Relaxed structures from a DFT study of the reaction Cu(acac)2* → Cu(acac)* + acac* on Al-terminated θ-CuAl2(001) precovered with 10.9 O per nm²

They can include metastable forms and reference structures, such as a clean host or a free molecule. Learned potentials proposed many of the starting structures, and made any amorphous part.

A slab (Al80Cu30O20), relaxed in rev-vdW-DF2 with the first 60 atoms held:
130
Lattice="13.5152 0 0 0 13.5152 0 0 0 25" pbc="T T F"
Al 2.275 0.068 6
Al 5.474 0.428 6
Al 13.447 2.275 6
Al 3.131 2.635 6
Al 7.681 2.771 6
Al 10.88 3.131 6
Al 5.338 4.978 6
Al 8.537 5.338 6
Al 13.087 5.474 6
Al 2.771 5.834 6
Al 10.744 7.681 6
Al 0.428 8.041 6
Al 4.978 8.177 6
Al 8.177 8.537 6
Al 2.635 10.384 6
Al 5.834 10.744 6
Al 10.384 10.88 6
Al 0.068 11.24 6
Al 8.041 13.087 6
Al 11.24 13.447 6
Cu 0 0 7.218
Cu 9.461 1.352 7.218
Cu 5.406 2.703 7.218
Cu 1.352 4.055 7.218
Cu 10.812 5.406 7.218
Cu 6.758 6.758 7.218
Cu 2.703 8.109 7.218
Cu 12.164 9.461 7.218
Cu 8.109 10.812 7.218
Cu 4.055 12.164 7.218
Al 3.987 0.924 8.435
Al 7.186 1.284 8.435
Al 11.736 1.419 8.435
Al 1.419 1.779 8.435
Al 9.393 3.627 8.435
Al 12.591 3.987 8.435
Al 3.627 4.122 8.435
Al 6.826 4.482 8.435
Al 1.284 6.33 8.435
Al 4.482 6.69 8.435
Al 9.033 6.826 8.435
Al 12.232 7.186 8.435
Al 6.69 9.033 8.435
Al 9.889 9.393 8.435
Al 0.924 9.529 8.435
Al 4.122 9.889 8.435
Al 12.096 11.736 8.435
Al 1.779 12.096 8.435
Al 6.33 12.232 8.435
Al 9.529 12.591 8.435
Cu 0 0 9.653
Cu 9.461 1.352 9.653
Cu 5.406 2.703 9.653
Cu 1.352 4.055 9.653
Cu 10.812 5.406 9.653
Cu 6.758 6.758 9.653
Cu 2.703 8.109 9.653
Cu 12.164 9.461 9.653
Cu 8.109 10.812 9.653
Cu 4.055 12.164 9.653
Al 13.28 2.318 10.7
Al 3.111 2.456 10.712
Al 5.399 0.331 10.812
Al 7.67 2.726 10.764
Al 8.591 5.243 10.834
Al 10.637 7.714 10.837
Al 0.295 7.886 10.783
Al 2.501 10.409 10.79
Al 5.809 10.706 10.807
Al 7.994 13.177 10.758
Al 2.241 13.408 10.849
Al 11.163 13.379 10.832
Al 8.002 8.706 10.935
Al 12.98 5.314 10.98
Al 5.029 8.069 11.018
Al 10.363 10.694 10.968
Al 13.388 11.284 10.951
Al 10.656 3.232 11.086
Al 5.599 4.9 11.079
Al 2.488 5.952 11.09
Cu 13.426 0.13 11.948
O 3.973 5.283 11.941
Cu 1.288 3.876 12.016
Cu 7.133 6.749 12.04
Cu 12.206 9.323 12.029
Cu 5.387 2.437 12.06
Cu 2.337 8.277 12.109
Cu 9.441 1.325 12.193
Cu 10.726 5.628 12.168
Cu 3.973 12.05 12.183
Cu 8.327 11.28 12.259
O 4.556 7.987 12.887
Al 4.294 9.817 13.098
Al 4.067 4.005 13.316
Al 7.406 2.198 13.401
Al 0.777 9.762 13.382
Al 4.612 0.643 13.509
Al 6.25 11.823 13.496
Al 10.101 12.789 13.495
Al 2.012 12.723 13.622
O 2.394 3.498 13.739
Al 12.56 4.509 13.715
Al 11.566 1.993 13.789
Al 6.962 8.604 13.847
Al 10.394 9.798 13.767
O 0.529 0.312 13.9
Al 1.435 1.972 13.885
Al 9.57 7.24 13.908
Al 12.492 7.656 13.857
O 13.276 2.803 14.025
Al 9.511 4.452 13.977
O 8.728 8.891 14.093
O 5.853 10.042 14.08
Al 12.71 12.461 14.108
O 2.896 0.777 14.204
O 7.823 3.78 14.167
Al 7.006 5.538 14.23
Al 1.5 7.015 14.188
O 0.755 11.409 14.194
O 5.181 5.048 14.312
O 13.382 6.047 14.257
Al 4.596 6.78 14.319
O 11.152 11.396 14.278
O 11.454 0.304 14.409
O 11.008 3.61 14.51
O 10.982 8.171 14.616
O 0.454 8.455 14.608
O 8.787 5.927 14.82
O 6.269 7.25 14.856
O 3 6.738 14.963
